Relaxed surfaces of YAg4Zn2 (I4/mmm)

Miller indices refer to the conventional cell with roughly a = 7.0 Å, c = 5.3 Å. A slab's termination, or an adsorbate's site, needn't be the most stable one. Unless it was free, the lattice is the bulk crystal's, which may come from another functional.

A (110) slab (12 Ag, 3 Y and 6 Zn atoms), relaxed in r2SCAN with the first 7 atoms held:
21
Lattice="5.2458 0 0 2.6229 4.9111 0 0 0 28.1004" pbc="T T F"
Ag 2.623 0 12.561
Zn 1.311 2.456 13.084
Zn 3.934 2.456 13.084
Ag 0 0 13.606
Y 2.623 0 15.539
Ag 5.246 1.933 15.539
Ag 2.623 2.978 15.539
Ag 0 0 7.601
Zn 1.311 2.456 8.316
Zn 3.934 2.456 8.316
Ag 2.623 0 8.491
Y 0 0 10.519
Ag 2.623 1.878 10.635
Ag 5.246 3.033 10.635
Ag 0 0 17.474
Zn 1.311 2.456 17.99
Zn 3.934 2.456 17.99
Ag 2.623 0 18.551
Y 0 0 20.366
Ag 2.623 1.884 20.553
Ag 5.246 3.027 20.553

A (211) slab (16 Ag, 4 Y and 8 Zn atoms), relaxed in r2SCAN:
28
Lattice="5.5677 0 0 1.8607 8.5027 0 0 0 24.9389" pbc="T T F"
Ag 1.852 3.514 7.884
Ag 3.231 7.927 8.143
Zn 6.007 7.971 8.105
Ag 5.41 1.773 8.542
Y 4.509 4.866 8.603
Zn 2.823 1.421 9.179
Ag 1.616 5.939 9.167
Ag 4.792 7.334 10.401
Zn 1.548 3.269 10.565
Ag 4.354 3.033 10.888
Y 0.036 0.055 11.067
Ag 3.084 5.459 11.424
Zn 5.917 5.232 11.738
Ag 2.659 1.158 11.933
Ag 6.005 2.619 13.006
Zn 4.608 7.048 13.201
Ag 1.873 6.821 13.515
Y 3.06 3.723 13.872
Ag 4.31 0.744 14.051
Zn 1.549 0.508 14.374
Ag 5.733 4.946 14.538
Zn 5.841 2.356 15.76
Ag 3.341 6.341 15.772
Y 6.016 7.414 16.336
Ag 3.254 2.005 16.396
Zn 4.518 4.309 16.834
Ag 1.726 4.353 16.796
Ag 1.244 0.264 17.055

A (321) slab (24 Ag, 6 Y and 12 Zn atoms), relaxed in r2SCAN with the first 16 atoms held:
42
Lattice="5.5677 0 0 -0.6106 12.5675 0 0 0 26.2457" pbc="T T F"
Ag 2.33 11.276 11.266
Zn 0.313 5.219 11.363
Y 0 0 11.815
Zn 4.645 7.349 12.267
Ag 2.627 1.291 12.363
Ag 1.861 7.144 12.748
Ag 0.625 9.682 12.69
Ag 0.469 2.968 13.075
Zn 3.409 9.478 13.171
Y 3.096 4.259 13.623
Zn 2.173 11.608 14.075
Ag 0.156 5.551 14.171
Ag 4.332 1.374 14.498
Ag 4.957 11.404 14.556
Ag 3.566 7.227 14.883
Zn 1.548 1.17 14.979
Ag 2.01 2.999 8.008
Y 4.766 4.291 8.403
Ag 1.839 5.771 8.41
Ag -0.007 1.268 8.962
Ag 0.776 11.389 9
Zn 3.613 11.484 8.965
Ag 4.935 7.053 9.424
Zn 2.876 1.005 9.578
Y 2.042 8.388 10.057
Ag 4.705 9.636 10.409
Zn 1.541 3.059 10.622
Ag 3.081 5.457 10.835
Ag 4.319 2.921 10.939
Y 0.595 8.487 15.508
Zn 0.324 3.363 15.825
Ag 3.206 9.843 15.913
Ag 1.858 5.52 16.449
Ag 3.294 3.114 16.495
Zn 4.627 5.469 16.674
Ag 0.847 11.448 16.876
Y 4.137 0.074 17.117
Ag 1.24 1.564 17.567
Zn 3.319 7.514 17.578
Ag 0.503 7.256 18.181
Ag 4.734 9.732 18.24
Zn 1.949 9.567 18.274

A (101) slab (16 Ag, 4 Y and 8 Zn atoms), relaxed in r2SCAN with the first 12 atoms held:
28
Lattice="5.5677 0 0 1.2357 5.4288 0 0 0 30.9975" pbc="T T F"
Zn 0.313 0.249 12.883
Ag 3.096 0.722 13.105
Ag 1.391 2.859 13.105
Ag 4.801 2.083 14.753
Ag 3.096 4.219 14.753
Zn 5.88 4.692 14.976
Y 1.861 1.485 16.022
Zn 4.645 3.706 17.069
Ag 4.488 0.887 17.291
Ag 1.861 4.179 17.291
Ag 2.33 0.111 18.939
Ag 0.625 2.247 18.939
Y 6.768 5.4 7.948
Zn 2.861 2.283 8.673
Ag 5.601 2.716 8.853
Ag 3.892 4.858 8.853
Ag 4.33 0.776 10.592
Ag 1.717 4.05 10.592
Zn 1.552 1.238 10.747
Y 4.349 3.471 11.818
Zn 3.407 2.719 19.149
Y 6.194 4.943 20.218
Zn 2.209 1.763 21.229
Ag 4.961 2.241 21.468
Ag 3.286 4.34 21.468
Zn 0.821 0.655 23.05
Ag 3.707 0.348 23.089
Ag 1.162 3.537 23.089
